Relaxed structures from a DFT study of an N vacancy near the interface of Si3N4 on the polar faces of GaN

They can include metastable forms and reference structures, such as a clean host or a free molecule. Learned potentials proposed many of the starting structures, and made any amorphous part.

A periodic cell (Ga75H21N145Si50, charge +1), relaxed in HSE06:
291
Lattice="11.4786 0 0 -0.4415 11.4701 0 -0.2932 -0.2245 23.9293" pbc="T T T"
H 7.262 10.29 0.03
N 10.161 1.225 0.451
N 0.028 6.624 0.542
N 9.183 4.399 0.686
N 6.994 1.96 0.824
N 3.838 2.708 0.838
N 0.762 3.561 0.836
N 6.13 4.977 0.763
N 2.162 8.853 0.847
N 10.537 9.629 0.801
N 4.303 11.083 0.777
N 1.683 0.424 0.877
N 3.053 5.772 0.896
N 8.304 7.352 0.935
N 5.265 8.075 0.905
N 7.421 10.396 1.02
Ga 8.741 2.492 1.247
Ga 10.134 7.832 1.349
Ga 9.233 10.966 1.326
Ga 6.528 0.262 1.445
Ga 0.401 1.677 1.36
Ga 5.689 3.168 1.404
Ga 10.951 4.869 1.411
Ga 4.754 6.257 1.414
Ga 1.777 7.025 1.367
Ga 0.836 10.175 1.404
Ga 3.377 0.896 1.452
Ga 2.58 4.075 1.464
Ga 7.844 5.554 1.454
Ga 3.916 9.334 1.494
Ga 6.999 8.609 1.566
N 0.352 1.734 3.345
N 8.798 2.493 3.274
N 10.966 4.824 3.34
N 10.103 7.835 3.322
N 9.223 10.923 3.317
N 6.532 0.185 3.405
N 3.473 0.939 3.41
N 5.651 3.253 3.37
N 2.567 3.992 3.411
N 7.873 5.54 3.382
N 4.814 6.311 3.39
N 1.686 7.084 3.363
N 3.907 9.357 3.417
N 0.804 10.112 3.387
N 7.003 8.604 3.476
Ga 7.01 1.987 3.948
Ga 1.68 0.444 3.983
Ga 10.091 1.227 3.994
Ga 3.899 2.726 4.024
Ga 0.801 3.501 3.993
Ga 9.209 4.255 3.973
Ga 6.098 5.02 4.014
Ga 3.022 5.798 3.971
Ga -0.056 6.59 4.01
Ga 8.349 7.322 4.01
Ga 2.122 8.855 4.024
Ga 10.524 9.626 3.99
Ga 7.454 10.421 4.008
Ga 5.226 8.076 4.056
Ga 4.343 11.15 4.055
N 7.004 1.978 5.928
N 9.212 4.26 5.93
N 3.018 5.798 5.946
N 1.682 0.441 5.969
N 10.093 1.204 5.966
N 3.898 2.734 5.979
N 0.807 3.498 5.954
N 6.109 5.023 5.961
N -0.07 6.566 5.975
N 8.338 7.328 5.97
N 5.226 8.089 5.996
N 2.129 8.869 5.979
N 10.519 9.601 5.988
N 7.456 10.406 5.967
N 4.343 11.152 6.003
Ga 6.558 0.203 6.596
Ga 3.445 0.957 6.615
Ga 0.379 1.721 6.62
Ga 8.758 2.477 6.576
Ga 5.669 3.233 6.585
Ga 2.575 4.016 6.592
Ga 10.974 4.765 6.58
Ga 7.875 5.528 6.552
Ga 4.78 6.292 6.592
Ga 1.716 7.079 6.583
Ga 10.09 7.824 6.615
Ga 6.999 8.621 6.568
Ga 3.896 9.366 6.61
Ga 0.807 10.137 6.619
Ga 9.214 10.896 6.613
N 8.753 2.491 8.533
N 5.668 3.237 8.539
N 10.981 4.791 8.534
N 7.881 5.561 8.492
N 4.779 6.289 8.542
N 1.687 7.098 8.53
N 7.027 8.622 8.517
N 6.554 0.187 8.562
N 3.453 0.965 8.575
N 0.387 1.728 8.6
N 2.574 4.021 8.554
N 3.897 9.351 8.553
N 0.814 10.141 8.603
N 9.219 10.897 8.586
Ga 9.198 4.292 9.123
Ga -0.083 6.601 9.104
Ga 8.354 7.338 9.088
Ga 5.241 8.074 9.139
Ga 10.081 1.252 9.202
Ga 6.986 1.976 9.189
Ga 3.9 2.755 9.214
Ga 0.838 3.518 9.242
Ga 6.118 5.016 9.156
Ga 3.003 5.799 9.198
Ga 2.144 8.855 9.232
Ga 7.44 10.396 9.205
Ga 4.324 11.138 9.18
Ga 1.727 0.466 9.288
Ga 10.595 9.865 9.404
N 9.2 4.343 11.042
N -0.076 6.659 11.02
N 8.371 7.39 10.998
N 10.062 1.246 11.137
N 6.146 4.99 11.102
N 3 5.811 11.139
N 5.255 8.046 11.071
N 4.281 11.093 11.114
N 6.993 1.966 11.154
N 3.898 2.764 11.167
N 0.828 3.539 11.232
N 2.15 8.84 11.18
N 7.432 10.399 11.167
N 1.718 0.432 11.259
N 10.558 9.766 11.352
Ga 10.958 4.877 11.641
Ga 6.473 0.165 11.724
Ga 8.77 2.572 11.698
Ga 7.878 5.627 11.703
Ga 4.798 6.251 11.707
Ga 10.094 7.906 11.741
Ga 7.005 8.587 11.696
Ga 0.353 1.722 11.849
Ga 5.668 3.222 11.78
Ga 1.672 7.061 11.807
Ga 3.943 9.281 11.753
Ga 3.494 0.97 11.864
Ga 2.607 4.059 11.927
Ga 9.104 11.029 11.916
Ga 0.964 10.118 12.043
H 3.72 1.109 13.443
H 0.216 1.514 13.389
N 8.953 2.954 13.544
N 6.113 0.023 13.556
N 10.805 5.206 13.57
N 8.097 5.778 13.612
N 5.02 6.092 13.598
N 9.996 7.821 13.626
N 6.987 8.268 13.579
N 1.394 7.139 13.725
N 4.062 8.676 13.735
N 2.952 4.281 13.798
N 9.034 0 13.94
N 5.581 3.13 13.871
H -0.007 4.541 13.993
N 1.572 9.819 13.962
H 6.55 3.386 14.091
Si 9.164 4.576 14.07
H 4.269 9.605 14.127
Si 8.402 7.415 14.15
Si 5.498 7.601 14.191
Si -0.218 6.838 14.265
Si 4.554 4.644 14.363
H 0.46 2.657 14.463
Si 2.387 8.335 14.48
H 9.331 10.981 14.501
Si 5.618 1.344 14.598
Si 6.965 11.187 14.629
Si 8.848 1.729 14.718
N 0.558 3.408 15.146
N 7.273 1.38 15.291
Si 2.18 3.914 15.272
Si 0.901 10.6 15.26
N 1.528 0.806 15.509
N 9.215 4.33 15.733
N 10.677 10.65 15.675
N 3.373 2.744 15.843
N 4.666 0.47 15.903
N 10.114 1.842 15.903
N 5.696 7.649 15.898
N 8.468 7.853 15.852
N 6.593 10.174 15.924
N -0.391 6.785 16.009
N 4.703 4.832 16.09
Si 10.624 3.466 16.168
N 2.808 8.04 16.162
Si -0.091 0.806 16.287
Si 3.028 1.183 16.28
H 9.044 5.108 16.354
N 1.95 5.257 16.4
Si 7.039 8.587 16.439
Si 9.805 7.579 16.898
Si 4.379 7.927 16.897
N 1.288 10.02 16.891
Si 5.276 10.866 16.921
Si 4.534 3.341 16.987
H 6.42 2.056 17.075
Si 3.443 5.394 17.206
Si 0.493 5.75 17.155
Si -0.364 10.195 17.297
N 4.245 9.576 17.515
N 11.071 4.214 17.61
Si 2.513 9.161 17.598
N 5.686 2.353 17.721
H 6.812 6.048 17.842
N 2.593 1.357 17.923
N 10.3 8.911 17.933
N -0.141 0.312 18.002
N 9.402 6.427 18.087
N 4.063 6.7 18.098
N 6.843 0.118 18.174
N 3.498 4.003 18.203
N 7.083 8.767 18.151
H 2.053 0.614 18.337
N 0.603 6.748 18.584
H 8.733 2.144 18.704
Si 7.931 5.989 18.798
Si 2.679 2.726 18.942
Si 7.368 10.36 18.878
N 9.657 2.207 19.117
Si 10.065 3.888 19.05
Si 5.898 1.275 19.155
N 8.36 4.425 19.341
N 2.113 8.843 19.329
Si 10.368 0.682 19.419
Si 10.569 6.511 19.375
N 8.979 10.671 19.494
Si 10.108 9.294 19.635
Si 6.504 8.121 19.717
Si 4.278 6.275 19.822
Si 1.604 7.263 19.934
N 4.981 -0.075 19.954
N 1.31 3.027 19.971
N 3.829 2.282 20.114
N 10.937 4.976 20.074
N 5.428 4.9 20.179
N 7.499 6.856 20.247
N 2.565 5.859 20.267
N 9.895 7.771 20.316
N 4.897 7.922 20.267
N 6.643 9.749 20.316
N 6.404 2.476 20.365
Si 7.113 4.044 20.438
N 2.143 0.316 20.501
Si 1.131 4.655 20.612
N -0.024 9.886 20.58
Si 1.721 10.06 20.571
Si 3.776 0.723 20.8
Si 4.901 3.358 20.758
Si 4.785 9.734 20.8
N 10.994 0.931 21.137
Si 1.135 1.596 21.052
H -0.381 10.697 21.098
N 0.695 7.357 21.547
Si 8.692 7.368 21.469
H 0.149 8.216 21.496
N 3.142 9.882 21.666
Si 7.263 10.084 21.916
N 8.373 0.271 22.153
N 7.364 4.298 22.176
N 0.775 4.823 22.323
N 8.199 8.734 22.327
N 4.518 3.625 22.415
N 9.545 6.02 22.362
N 5.532 10.14 22.401
H 7.568 0.819 22.471
N 4.074 0.93 22.476
Si 9.809 1.249 22.502
N 1.676 2.293 22.54
N 10.122 3.024 22.529
H 5.486 6.113 22.567
Si -0.168 6.228 22.639
Si 8.97 4.39 22.837
Si 5.785 4.715 22.938
Si 3.427 2.398 23.044
Si 0.379 3.345 23.041
Si 4.054 10.82 22.953
H 10.177 9.392 23.711
H 5.015 7.907 23.817
H 1.92 8.634 23.756
H 7.961 7.288 23.855

A periodic cell (Ga75H21N145Si50, net moment 1 μB), relaxed in HSE06:
291
Lattice="11.4786 0 0 -0.4415 11.4701 0 -0.2932 -0.2245 23.9293" pbc="T T T"
H 7.274 10.302 0.025
N 10.161 1.221 0.451
N 0.027 6.621 0.538
N 9.182 4.394 0.681
N 6.993 1.955 0.817
N 3.836 2.704 0.837
N 0.762 3.556 0.833
N 6.127 4.971 0.76
N 2.159 8.851 0.847
N 10.536 9.626 0.798
N 4.302 11.08 0.775
N 1.682 0.418 0.871
N 3.051 5.768 0.885
N 8.301 7.347 0.926
N 5.259 8.071 0.897
N 7.423 10.397 1.016
Ga 8.739 2.486 1.254
Ga 10.131 7.83 1.349
Ga 9.236 10.961 1.338
Ga 0.402 1.672 1.366
Ga 5.689 3.162 1.408
Ga 10.949 4.864 1.411
Ga 4.749 6.253 1.415
Ga 1.776 7.021 1.368
Ga 0.832 10.171 1.415
Ga 6.529 0.26 1.451
Ga 3.373 0.891 1.456
Ga 2.58 4.073 1.467
Ga 7.842 5.548 1.45
Ga 3.912 9.331 1.496
Ga 6.994 8.608 1.556
N 0.351 1.73 3.344
N 8.798 2.484 3.274
N 10.963 4.817 3.333
N 10.098 7.827 3.311
N 9.226 10.914 3.322
N 6.532 0.181 3.405
N 3.47 0.933 3.409
N 5.649 3.245 3.369
N 2.565 3.989 3.41
N 7.869 5.526 3.369
N 4.811 6.307 3.386
N 1.685 7.081 3.355
N 3.903 9.355 3.415
N 0.797 10.106 3.39
N 6.996 8.604 3.459
Ga 1.676 0.438 3.995
Ga 10.092 1.217 4.005
Ga 7.01 1.982 3.957
Ga 3.896 2.721 4.029
Ga 0.798 3.497 4
Ga 9.208 4.249 3.977
Ga 6.095 5.015 4.015
Ga 3.018 5.796 3.979
Ga -0.06 6.586 4.011
Ga 8.339 7.314 3.996
Ga 2.118 8.852 4.03
Ga 10.521 9.608 4.018
Ga 7.455 10.414 4.014
Ga 5.224 8.073 4.057
Ga 4.342 11.147 4.061
N 7.006 1.973 5.931
N 9.212 4.252 5.928
N 3.013 5.799 5.947
N 8.304 7.308 5.926
N 1.679 0.436 5.97
N 10.097 1.191 5.969
N 3.894 2.73 5.979
N 0.805 3.495 5.957
N 6.098 5.014 5.956
N -0.069 6.556 5.955
N 5.221 8.088 5.992
N 2.127 8.868 5.978
N 10.512 9.564 6.005
N 7.461 10.401 5.966
N 4.344 11.15 6.005
Ga 6.565 0.195 6.604
Ga 3.442 0.952 6.625
Ga 0.381 1.718 6.633
Ga 8.765 2.469 6.585
Ga 5.668 3.227 6.59
Ga 2.573 4.016 6.597
Ga 10.975 4.77 6.592
Ga 7.868 5.521 6.551
Ga 4.777 6.291 6.594
Ga 1.702 7.08 6.585
Ga 7.002 8.612 6.564
Ga 3.892 9.363 6.617
Ga 0.798 10.13 6.644
Ga 9.226 10.876 6.64
Ga 10.049 7.765 6.665
N 8.767 2.486 8.537
N 5.672 3.234 8.541
N 10.987 4.815 8.543
N 7.869 5.543 8.486
N 4.777 6.294 8.542
N 1.676 7.116 8.529
N 7.046 8.618 8.509
N 6.569 0.183 8.566
N 3.464 0.975 8.58
N 0.397 1.743 8.606
N 2.578 4.031 8.556
N 3.911 9.353 8.558
N 0.842 10.179 8.608
N 9.251 10.889 8.599
Ga 8.417 7.337 9.037
Ga 9.205 4.293 9.117
Ga -0.123 6.676 9.106
Ga 5.261 8.077 9.135
Ga 10.1 1.225 9.206
Ga 7 1.976 9.188
Ga 3.903 2.762 9.215
Ga 0.834 3.536 9.242
Ga 6.119 5.018 9.152
Ga 2.992 5.817 9.195
Ga 2.138 8.878 9.232
Ga 7.477 10.393 9.203
Ga 4.335 11.143 9.178
Ga 1.727 0.469 9.295
Ga 10.604 9.694 9.416
N 9.206 4.349 11.04
N -0.071 6.664 11.032
N 8.393 7.397 10.972
N 10.072 1.265 11.143
N 6.154 5.001 11.1
N 3.005 5.826 11.139
N 5.268 8.054 11.069
N 4.295 11.102 11.115
N 7 1.972 11.155
N 3.909 2.782 11.17
N 0.836 3.552 11.233
N 2.155 8.86 11.188
N 7.455 10.408 11.171
N 1.745 0.459 11.277
N 10.587 9.825 11.455
Ga 10.963 4.891 11.634
Ga 6.493 0.164 11.718
Ga 8.78 2.579 11.695
Ga 7.894 5.645 11.684
Ga 4.806 6.261 11.699
Ga 10.113 7.952 11.728
Ga 7.028 8.59 11.679
Ga 3.95 9.288 11.744
Ga 0.364 1.734 11.849
Ga 5.681 3.235 11.773
Ga 1.672 7.079 11.802
Ga 3.518 0.987 11.858
Ga 2.61 4.074 11.919
Ga 9.136 11.042 11.926
Ga 0.963 10.145 12.06
H 3.804 1.145 13.449
H 0.222 1.544 13.392
N 8.949 2.958 13.547
N 6.116 0.015 13.551
N 10.807 5.205 13.571
N 8.096 5.779 13.604
N 5.021 6.096 13.596
N 9.999 7.814 13.626
N 6.995 8.268 13.571
N 1.399 7.146 13.728
N 4.07 8.675 13.736
N 2.953 4.283 13.798
N 5.582 3.139 13.867
N 9.027 0.018 13.958
H -0.005 4.54 13.988
N 1.6 9.83 13.982
H 6.549 3.39 14.095
Si 9.164 4.58 14.063
Si 8.408 7.414 14.141
H 4.277 9.608 14.121
Si 5.506 7.604 14.181
Si -0.216 6.84 14.258
Si 4.556 4.647 14.356
H 0.457 2.663 14.458
Si 2.396 8.34 14.48
H 9.325 10.993 14.504
Si 5.593 1.341 14.572
Si 6.96 11.198 14.632
Si 8.835 1.734 14.721
N 0.56 3.405 15.152
N 7.252 1.39 15.288
Si 2.181 3.914 15.269
Si 0.908 10.601 15.268
N 1.525 0.808 15.515
N 9.216 4.337 15.73
N 10.681 10.649 15.681
N 3.372 2.742 15.843
N 8.47 7.854 15.85
N 4.659 0.464 15.901
N 10.106 1.845 15.911
N 5.7 7.65 15.894
N 6.592 10.177 15.925
N -0.387 6.785 16.009
N 4.704 4.831 16.088
Si 10.621 3.468 16.165
N 2.811 8.038 16.168
Si -0.097 0.808 16.285
Si 3.027 1.181 16.28
H 9.051 5.119 16.347
N 1.952 5.255 16.403
Si 7.041 8.589 16.433
Si 9.807 7.58 16.892
Si 4.384 7.926 16.894
N 1.293 10.026 16.904
Si 5.273 10.866 16.915
Si 4.535 3.339 16.981
H 6.408 2.043 17.06
Si 3.446 5.393 17.203
Si 0.494 5.751 17.151
Si -0.36 10.198 17.302
N 4.251 9.574 17.519
N 11.069 4.215 17.609
Si 2.517 9.158 17.598
N 5.686 2.349 17.716
H 6.813 6.047 17.837
N 2.594 1.356 17.925
N 10.303 8.911 17.933
N -0.142 0.314 18.005
N 9.403 6.43 18.085
N 4.069 6.697 18.097
N 7.085 8.766 18.147
N 6.845 0.117 18.172
N 3.501 4.001 18.202
H 2.049 0.615 18.335
N 0.604 6.746 18.584
H 8.739 2.142 18.688
Si 7.933 5.989 18.792
Si 2.68 2.727 18.939
Si 7.368 10.358 18.875
Si 10.065 3.888 19.047
Si 5.901 1.274 19.149
N 9.654 2.207 19.122
N 8.359 4.425 19.336
N 2.116 8.839 19.331
Si 10.367 0.682 19.421
Si 10.57 6.51 19.372
N 8.979 10.669 19.495
Si 10.109 9.293 19.634
Si 6.504 8.121 19.712
Si 4.279 6.273 19.819
Si 1.605 7.26 19.934
N 4.982 -0.074 19.951
N 1.308 3.025 19.968
N 3.824 2.284 20.116
N 10.935 4.975 20.073
N 5.428 4.898 20.177
N 7.499 6.854 20.242
N 2.566 5.856 20.266
N 9.896 7.769 20.315
N 4.898 7.92 20.266
N 6.642 9.748 20.312
N 6.402 2.476 20.36
Si 7.112 4.044 20.434
N 2.143 0.313 20.5
Si 1.128 4.653 20.61
N -0.023 9.883 20.58
Si 1.722 10.057 20.57
Si 3.777 0.723 20.798
Si 4.9 3.357 20.756
Si 4.785 9.734 20.797
N 10.994 0.927 21.138
Si 1.135 1.594 21.05
H -0.379 10.696 21.096
N 0.695 7.353 21.546
Si 8.691 7.364 21.465
H 0.15 8.213 21.496
N 3.143 9.881 21.664
Si 7.263 10.082 21.912
N 8.373 0.268 22.154
N 7.363 4.295 22.172
N 0.773 4.819 22.319
N 8.198 8.731 22.32
N 4.517 3.622 22.413
N 9.544 6.016 22.357
N 5.533 10.139 22.397
H 7.572 0.811 22.488
N 4.076 0.928 22.474
Si 9.81 1.245 22.507
N 1.677 2.292 22.537
N 10.123 3.02 22.525
H 5.486 6.107 22.564
Si -0.169 6.224 22.64
Si 8.969 4.385 22.835
Si 5.785 4.71 22.938
Si 3.427 2.394 23.044
Si 0.38 3.341 23.04
Si 4.055 10.818 22.953
H 10.178 9.394 23.708
H 7.959 7.28 23.846
H 5.003 7.9 23.809
H 1.914 8.636 23.756

A periodic cell (Ga75H21N145Si50, charge -1), relaxed in HSE06:
291
Lattice="11.4786 0 0 -0.4415 11.4701 0 -0.2932 -0.2245 23.9293" pbc="T T T"
H 7.256 10.349 0.013
N 10.152 1.223 0.451
N 0.015 6.623 0.535
N 9.175 4.395 0.676
N 6.983 1.959 0.811
N 3.824 2.707 0.836
N 0.749 3.559 0.835
N 6.111 4.972 0.753
N 2.141 8.854 0.849
N 10.523 9.63 0.793
N 4.292 11.083 0.774
N 1.667 0.422 0.871
N 3.032 5.771 0.881
N 8.285 7.348 0.913
N 5.236 8.073 0.88
N 7.412 10.409 1.005
Ga 8.728 2.488 1.263
Ga 10.115 7.834 1.349
Ga 9.226 10.963 1.345
Ga 0.39 1.677 1.378
Ga 5.678 3.164 1.411
Ga 10.939 4.869 1.421
Ga 7.828 5.546 1.439
Ga 4.731 6.256 1.414
Ga 1.759 7.024 1.383
Ga 0.816 10.176 1.424
Ga 6.518 0.267 1.461
Ga 3.359 0.894 1.461
Ga 2.567 4.077 1.475
Ga 6.973 8.618 1.527
Ga 3.895 9.334 1.496
N 8.789 2.485 3.276
N 10.95 4.829 3.339
N 7.849 5.513 3.346
N 10.075 7.83 3.299
N 9.214 10.916 3.319
N 6.519 0.188 3.406
N 3.456 0.937 3.409
N 0.337 1.739 3.351
N 5.633 3.244 3.366
N 2.548 3.993 3.414
N 4.791 6.309 3.378
N 1.66 7.085 3.362
N 6.966 8.618 3.424
N 3.884 9.362 3.41
N 0.779 10.111 3.392
Ga 1.661 0.443 4.006
Ga 10.08 1.215 4.019
Ga 7 1.987 3.968
Ga 3.881 2.725 4.037
Ga 0.779 3.51 4.021
Ga 9.197 4.255 3.985
Ga 6.077 5.017 4.012
Ga 2.997 5.803 3.991
Ga -0.09 6.603 4.042
Ga 8.301 7.313 3.959
Ga 5.207 8.078 4.05
Ga 2.1 8.856 4.038
Ga 10.503 9.602 4.034
Ga 7.444 10.414 4.013
Ga 4.329 11.15 4.067
N 8.218 7.289 5.847
N 7.003 1.977 5.935
N 9.208 4.257 5.931
N 6.069 5.006 5.945
N 2.988 5.808 5.95
N 1.669 0.448 5.97
N 10.089 1.186 5.979
N 3.879 2.734 5.982
N 0.784 3.518 5.974
N -0.114 6.598 5.981
N 5.189 8.091 5.978
N 2.115 8.877 5.977
N 10.498 9.553 6.003
N 7.454 10.4 5.96
N 4.338 11.157 6.006
Ga 7.843 5.517 6.537
Ga 6.566 0.195 6.608
Ga 3.433 0.957 6.634
Ga 0.371 1.731 6.644
Ga 8.767 2.474 6.597
Ga 5.657 3.225 6.596
Ga 2.559 4.026 6.609
Ga 10.962 4.819 6.633
Ga 4.758 6.294 6.595
Ga 1.671 7.094 6.607
Ga 6.973 8.607 6.551
Ga 3.878 9.368 6.621
Ga 0.783 10.135 6.649
Ga 9.919 7.761 6.725
Ga 9.228 10.857 6.658
N 8.798 2.476 8.546
N 5.676 3.225 8.544
N 7.851 5.507 8.47
N 4.787 6.289 8.54
N 1.739 7.131 8.541
N 7.004 8.623 8.493
N 6.596 0.187 8.567
N 3.484 0.989 8.585
N 0.403 1.769 8.614
N 2.582 4.037 8.565
N 10.997 4.923 8.579
N 3.929 9.369 8.558
N 0.902 10.225 8.596
N 9.305 10.815 8.618
Ga 8.446 7.342 8.898
Ga 9.23 4.314 9.113
Ga 6.126 5.013 9.146
Ga 5.261 8.077 9.132
Ga 10.122 1.179 9.206
Ga 7.022 1.979 9.186
Ga 3.909 2.77 9.218
Ga 0.818 3.585 9.242
Ga 3.006 5.823 9.199
Ga -0.083 6.902 9.214
Ga 2.167 8.9 9.231
Ga 7.503 10.37 9.19
Ga 4.357 11.152 9.173
Ga 1.741 0.492 9.295
Ga 10.722 9.53 9.402
N 8.433 7.4 10.904
N 9.228 4.34 11.042
N 10.091 1.255 11.143
N 6.176 5.001 11.097
N 3.032 5.821 11.149
N -0.021 6.633 11.124
N 5.284 8.05 11.071
N 4.316 11.104 11.115
N 7.017 1.967 11.157
N 3.928 2.784 11.178
N 0.853 3.542 11.239
N 2.178 8.858 11.2
N 7.475 10.398 11.164
N 1.771 0.462 11.291
N 10.616 9.815 11.479
Ga 10.985 4.876 11.646
Ga 7.927 5.658 11.647
Ga 7.063 8.57 11.648
Ga 6.52 0.153 11.711
Ga 8.8 2.573 11.687
Ga 4.83 6.255 11.696
Ga 10.14 7.941 11.724
Ga 3.971 9.287 11.742
Ga 3.545 0.989 11.848
Ga 0.38 1.73 11.848
Ga 5.706 3.239 11.77
Ga 1.708 7.072 11.833
Ga 2.622 4.072 11.917
Ga 9.168 11.021 11.901
Ga 0.976 10.141 12.06
H 0.227 1.552 13.394
N 6.122 -0.009 13.543
H 3.886 1.164 13.46
N 8.956 2.951 13.546
N 10.815 5.193 13.592
N 8.109 5.778 13.584
N 5.03 6.091 13.599
N 10.009 7.808 13.633
N 7.008 8.261 13.558
N 4.083 8.671 13.744
N 2.957 4.276 13.804
N 1.419 7.142 13.759
N 5.589 3.141 13.865
N 9.027 0.017 13.961
H -0.002 4.529 14.01
N 1.622 9.83 13.995
H 6.555 3.385 14.103
Si 9.168 4.576 14.056
Si 8.419 7.408 14.132
H 4.296 9.605 14.121
Si 5.52 7.601 14.174
Si -0.206 6.833 14.258
Si 4.563 4.643 14.352
Si 5.572 1.325 14.541
H 0.459 2.657 14.461
Si 2.41 8.34 14.491
H 9.326 10.988 14.498
Si 6.963 11.195 14.629
Si 8.83 1.726 14.715
N 0.564 3.39 15.167
N 7.241 1.386 15.276
Si 2.185 3.907 15.271
Si 0.915 10.595 15.273
N 1.527 0.803 15.519
N 9.209 4.331 15.728
N 10.689 10.641 15.687
N 3.374 2.734 15.847
N 8.473 7.848 15.849
N 4.656 0.451 15.899
N 10.1 1.838 15.915
N 5.707 7.646 15.893
N 6.598 10.174 15.927
N -0.383 6.781 16.015
N 4.707 4.825 16.089
Si 10.614 3.462 16.163
N 2.82 8.035 16.182
Si -0.098 0.804 16.282
Si 3.029 1.173 16.282
H 9.053 5.119 16.339
N 1.954 5.247 16.41
Si 7.047 8.585 16.43
Si 9.811 7.577 16.89
Si 4.395 7.923 16.897
N 1.301 10.026 16.915
Si 5.276 10.862 16.91
H 6.4 2.028 17.047
Si 4.538 3.333 16.979
Si 3.452 5.388 17.203
Si 0.494 5.746 17.152
Si -0.354 10.196 17.306
N 4.261 9.57 17.529
N 11.063 4.211 17.609
Si 2.526 9.154 17.602
N 5.687 2.34 17.712
H 6.814 6.044 17.835
N 2.595 1.351 17.927
N 10.307 8.908 17.936
N -0.142 0.312 18.007
N 9.403 6.429 18.087
N 4.079 6.691 18.1
N 7.089 8.762 18.148
N 6.848 0.114 18.173
N 3.506 3.997 18.203
H 2.042 0.613 18.334
N 0.606 6.739 18.589
H 8.747 2.135 18.665
Si 7.932 5.987 18.79
Si 2.679 2.724 18.937
Si 7.369 10.354 18.873
Si 10.062 3.885 19.045
Si 5.903 1.27 19.146
N 9.65 2.203 19.123
N 8.355 4.422 19.336
N 2.119 8.835 19.336
Si 10.366 0.679 19.421
Si 10.569 6.507 19.372
N 8.978 10.665 19.497
Si 10.109 9.289 19.633
Si 6.503 8.118 19.711
Si 4.28 6.27 19.82
Si 1.604 7.256 19.938
N 4.979 -0.074 19.951
N 1.305 3.023 19.966
N 3.818 2.282 20.118
N 10.931 4.97 20.073
N 5.427 4.895 20.177
N 7.498 6.851 20.241
N 2.567 5.853 20.269
N 9.896 7.766 20.316
N 4.898 7.918 20.269
N 6.639 9.747 20.311
N 6.398 2.474 20.358
Si 7.109 4.042 20.433
N 2.14 0.311 20.503
Si 1.124 4.649 20.612
N -0.023 9.881 20.581
Si 1.722 10.054 20.571
Si 3.774 0.723 20.798
Si 4.896 3.354 20.755
Si 4.784 9.735 20.797
N 10.991 0.925 21.138
Si 1.131 1.593 21.051
H -0.381 10.694 21.096
N 0.694 7.35 21.549
Si 8.69 7.36 21.463
H 0.149 8.209 21.498
N 3.142 9.88 21.664
Si 7.261 10.08 21.91
N 8.37 0.266 22.152
N 7.358 4.294 22.171
N 0.767 4.817 22.319
N 8.195 8.729 22.313
N 4.51 3.621 22.409
N 9.54 6.012 22.353
N 5.53 10.142 22.395
H 7.57 0.805 22.496
N 4.07 0.929 22.473
Si 9.806 1.244 22.513
N 1.67 2.292 22.537
N 10.117 3.019 22.522
H 5.481 6.105 22.554
Si -0.173 6.223 22.645
Si 8.964 4.382 22.836
Si 5.776 4.709 22.936
Si 3.42 2.395 23.046
Si 0.372 3.341 23.044
Si 4.051 10.82 22.956
H 10.169 9.401 23.704
H 7.949 7.277 23.833
H 4.966 7.897 23.791
H 1.892 8.634 23.759
